Relaxed structures: Fm-3m Al(111) on I4/mcm Mo5Si3(110)

5 cells of Al(111) on 1 of Mo5Si3(110), with [1-21] along [001]; the film is strained by +0.4% and −3.1% in the plane and +1.3% along its normal. The learned potential PET-MAD placed the film on the substrate, for up to three pairs of terminations. DFT then relaxed up to 6 Å on each side of the interface, with the rest of the substrate held and the rest of the film rigid, and the same atoms of each slab alone.

The strained slab of Fm-3m Al(111) alone (Al30), relaxed in r2SCAN+rVV10:
30
Lattice="4.892 0 0 2.446 6.8119 0 0 0 25.6" pbc="T T F"
Al 0.735 0.684 6.978
Al 3.181 2.046 6.978
Al 5.627 3.409 6.978
Al 3.181 4.771 6.978
Al 5.627 6.133 6.978
Al 2.357 0.682 9.317
Al 4.803 2.044 9.317
Al 2.357 3.407 9.317
Al 4.803 4.769 9.317
Al 2.357 6.131 9.317
Al 3.958 0.684 11.637
Al 1.512 2.047 11.637
Al 3.958 3.409 11.637
Al 6.404 4.771 11.637
Al 3.958 6.134 11.637
Al 0.696 0.684 13.964
Al 3.142 2.047 13.964
Al 5.588 3.409 13.964
Al 3.142 4.771 13.964
Al 5.588 6.134 13.964
Al 2.305 0.679 16.284
Al 4.751 2.042 16.284
Al 2.305 3.404 16.284
Al 4.751 4.766 16.284
Al 2.305 6.129 16.284
Al 3.919 0.672 18.622
Al 1.473 2.034 18.622
Al 3.919 3.397 18.622
Al 6.365 4.759 18.622
Al 3.919 6.122 18.622

The interface (Al30Mo20Si12), relaxed in r2SCAN+rVV10:
62
Lattice="4.892 0 0 2.446 6.8119 0 0 0 40.32" pbc="T T F"
Si 3.665 0 6.914
Si 4.901 3.402 7.801
Mo 2.473 2.051 7.863
Mo 2.422 4.764 7.866
Mo 4.992 1.019 8.778
Mo 4.795 5.789 8.783
Si 2.474 1.111 10.175
Mo 3.679 3.398 10.166
Mo 6.105 3.414 10.17
Si 2.417 5.704 10.175
Mo 4.891 1.002 11.516
Mo 4.893 5.812 11.516
Si 4.892 3.406 12.432
Mo 2.446 2.048 12.557
Mo 2.446 4.764 12.557
Si 1.223 0 13.56
Si 3.669 0 13.56
Mo 4.892 2.048 14.562
Mo 4.892 4.764 14.562
Si 2.445 3.402 14.69
Mo 2.446 0.991 15.597
Mo 2.444 5.808 15.592
Si 4.911 1.126 16.955
Mo 1.224 3.404 16.96
Mo 3.664 3.405 16.962
Si 4.864 5.669 16.976
Mo 2.504 1.034 18.253
Mo 2.381 5.771 18.258
Mo 4.932 2.078 19.339
Si 2.454 3.406 19.326
Mo 4.876 4.741 19.421
Si 1.19 0.004 20.097
Al 3.64 0.143 20.68
Al 3.871 2.943 21.638
Al 6.395 4.377 21.71
Al 1.43 1.663 21.911
Al 4.006 5.587 22.11
Al 5.456 3.058 24.099
Al 0.606 0.334 24.231
Al 3.07 1.663 24.165
Al 5.546 5.783 24.243
Al 3.015 4.375 24.254
Al 2.217 0.303 26.575
Al 4.663 1.666 26.575
Al 2.217 3.028 26.575
Al 4.663 4.39 26.575
Al 2.217 5.753 26.575
Al 3.848 0.303 28.902
Al 1.402 1.666 28.902
Al 3.848 3.028 28.902
Al 6.294 4.39 28.902
Al 3.848 5.753 28.902
Al 0.565 0.298 31.222
Al 3.011 1.66 31.222
Al 5.457 3.023 31.222
Al 3.011 4.385 31.222
Al 5.457 5.747 31.222
Al 2.179 0.291 33.56
Al 4.625 1.653 33.56
Al 2.179 3.016 33.56
Al 4.625 4.378 33.56
Al 2.179 5.74 33.56

The interface (Al30Mo20Si12), relaxed in r2SCAN+rVV10:
62
Lattice="4.892 0 0 2.446 6.8119 0 0 0 40.32" pbc="T T F"
Si 4.895 3.407 7.216
Mo 2.447 2.183 7.422
Mo 2.45 4.646 7.423
Mo 4.895 1.058 8.28
Mo 4.895 5.76 8.281
Si 2.443 1.102 9.633
Mo 3.682 3.406 9.629
Mo 6.102 3.409 9.628
Si 2.446 5.714 9.634
Mo 4.893 1.009 10.967
Mo 4.894 5.806 10.966
Si 4.891 3.407 11.919
Mo 2.447 2.051 12.009
Mo 2.448 4.763 12.01
Si 1.223 0 13.016
Si 3.669 0 13.016
Mo 4.892 2.048 14.018
Mo 4.892 4.764 14.018
Si 2.446 3.406 14.143
Mo 2.448 0.999 15.038
Mo 2.449 5.813 15.038
Si 4.893 1.133 16.412
Mo 1.235 3.407 16.433
Mo 3.672 3.404 16.433
Si 4.888 5.68 16.412
Mo 2.453 1.058 17.714
Mo 2.449 5.758 17.712
Si 2.484 3.409 18.816
Mo 4.926 2.065 18.856
Mo 4.922 4.749 18.853
Si 3.61 0.018 19.651
Si 3.61 6.793 19.651
Al 2.003 2.025 21.223
Al 4.405 3.405 21.235
Al 2 4.781 21.246
Al 4.535 0.765 21.771
Al 4.533 6.039 21.772
Al 6 3.384 23.648
Al 3.559 2.047 23.921
Al 3.562 4.719 23.915
Al 1.187 0.687 23.979
Al 6.08 6.087 23.975
Al 2.777 0.648 26.282
Al 5.223 2.011 26.282
Al 2.777 3.373 26.282
Al 5.223 4.735 26.282
Al 2.777 6.098 26.282
Al 4.408 0.648 28.609
Al 1.962 2.011 28.609
Al 4.408 3.373 28.609
Al 1.962 4.735 28.609
Al 4.408 6.098 28.609
Al 1.125 0.643 30.929
Al 3.571 2.005 30.929
Al 6.017 3.368 30.929
Al 3.571 4.73 30.929
Al 6.017 6.093 30.929
Al 2.739 0.636 33.268
Al 5.184 1.998 33.268
Al 2.739 3.361 33.268
Al 5.184 4.723 33.268
Al 2.739 6.085 33.268
